Relaxed crystal structures

La2CuGe3 (P-6m2), relaxed in r2SCAN:
{"group": "P-6m2", "cell": {"a": 4.305, "c": 8.569}, "sites": [["La", "2g", 0, 0, 0.2409], ["Cu", "1c", "1/3", "2/3", 0], ["Ge", "1d", "1/3", "2/3", 0.5], ["Ge", "1e", "2/3", "1/3", 0], ["Ge", "1f", "2/3", "1/3", 0.5]]}

La2CuSi3 (P-6m2), relaxed in r2SCAN:
{"group": "P-6m2", "cell": {"a": 4.133, "c": 8.709}, "sites": [["La", "2g", 0, 0, 0.246], ["Cu", "1c", "1/3", "2/3", 0], ["Si", "1d", "1/3", "2/3", 0.5], ["Si", "1e", "2/3", "1/3", 0], ["Si", "1f", "2/3", "1/3", 0.5]]}

Y2CuSi3 (P-6m2), relaxed in r2SCAN:
{"group": "P-6m2", "cell": {"a": 4.027, "c": 7.986}, "sites": [["Y", "2g", 0, 0, 0.2475], ["Cu", "1c", "1/3", "2/3", 0], ["Si", "1d", "1/3", "2/3", 0.5], ["Si", "1e", "2/3", "1/3", 0], ["Si", "1f", "2/3", "1/3", 0.5]]}

Y2AgSi3 (P-6m2), relaxed in r2SCAN:
{"group": "P-6m2", "cell": {"a": 4.153, "c": 8}, "sites": [["Y", "2g", 0, 0, 0.256], ["Ag", "1c", "1/3", "2/3", 0], ["Si", "1d", "1/3", "2/3", 0.5], ["Si", "1e", "2/3", "1/3", 0], ["Si", "1f", "2/3", "1/3", 0.5]]}

Lu2AgSi3 (Imm2), relaxed in LDA:
{"group": "Imm2", "cell": {"a": 3.759, "b": 4.04, "c": 14.144}, "sites": [["Lu", "2a", 0, 0, 0], ["Lu", "2b", 0, 0.5, 0.2753], ["Ag", "2a", 0, 0, 0.6011], ["Si", "2a", 0, 0, 0.4356], ["Si", "2b", 0, 0.5, 0.6837], ["Si", "2b", 0, 0.5, 0.8427]]}

Sc2CuSi3 (P-6m2), relaxed in r2SCAN:
{"group": "P-6m2", "cell": {"a": 3.939, "c": 7.308}, "sites": [["Sc", "2g", 0, 0, 0.2495], ["Cu", "1c", "1/3", "2/3", 0], ["Si", "1d", "1/3", "2/3", 0.5], ["Si", "1e", "2/3", "1/3", 0], ["Si", "1f", "2/3", "1/3", 0.5]]}

La2AuGe3 (P-6m2), relaxed in r2SCAN:
{"group": "P-6m2", "cell": {"a": 4.408, "c": 8.593}, "sites": [["La", "2g", 0, 0, 0.2468], ["Au", "1c", "1/3", "2/3", 0], ["Ge", "1d", "1/3", "2/3", 0.5], ["Ge", "1e", "2/3", "1/3", 0], ["Ge", "1f", "2/3", "1/3", 0.5]]}

La2AgSi3 (P-6m2), relaxed in LDA:
{"group": "P-6m2", "cell": {"a": 4.187, "c": 8.476}, "sites": [["La", "2g", 0, 0, 0.2535], ["Ag", "1c", "1/3", "2/3", 0], ["Si", "1d", "1/3", "2/3", 0.5], ["Si", "1e", "2/3", "1/3", 0], ["Si", "1f", "2/3", "1/3", 0.5]]}

La2AgSi3 (P-6m2), relaxed in r2SCAN:
{"group": "P-6m2", "cell": {"a": 4.261, "c": 8.696}, "sites": [["La", "2g", 0, 0, 0.2533], ["Ag", "1c", "1/3", "2/3", 0], ["Si", "1d", "1/3", "2/3", 0.5], ["Si", "1e", "2/3", "1/3", 0], ["Si", "1f", "2/3", "1/3", 0.5]]}

La2AuSi3 (P-6m2), relaxed in r2SCAN:
{"group": "P-6m2", "cell": {"a": 4.228, "c": 8.774}, "sites": [["La", "2g", 0, 0, 0.2543], ["Au", "1c", "1/3", "2/3", 0], ["Si", "1d", "1/3", "2/3", 0.5], ["Si", "1e", "2/3", "1/3", 0], ["Si", "1f", "2/3", "1/3", 0.5]]}

La2AgSn3 (P3m1), relaxed in r2SCAN:
{"group": "P3m1", "cell": {"a": 4.76, "c": 8.809}, "sites": [["La", "1a", 0, 0, 0.24], ["La", "1a", 0, 0, 0.764], ["Ag", "1b", "1/3", "2/3", -0.0053], ["Sn", "1b", "1/3", "2/3", 0.4582], ["Sn", "1c", "2/3", "1/3", 1.0122], ["Sn", "1c", "2/3", "1/3", 0.545]]}

La2AuGe3 (Imm2), relaxed in r2SCAN:
{"group": "Imm2", "cell": {"a": 4.401, "b": 4.414, "c": 14.771}, "sites": [["La", "2a", 0, 0, 0], ["La", "2b", 0, 0.5, 0.2557], ["Au", "2a", 0, 0, 0.5874], ["Ge", "2a", 0, 0, 0.418], ["Ge", "2b", 0, 0.5, 0.6694], ["Ge", "2b", 0, 0.5, 0.836]]}
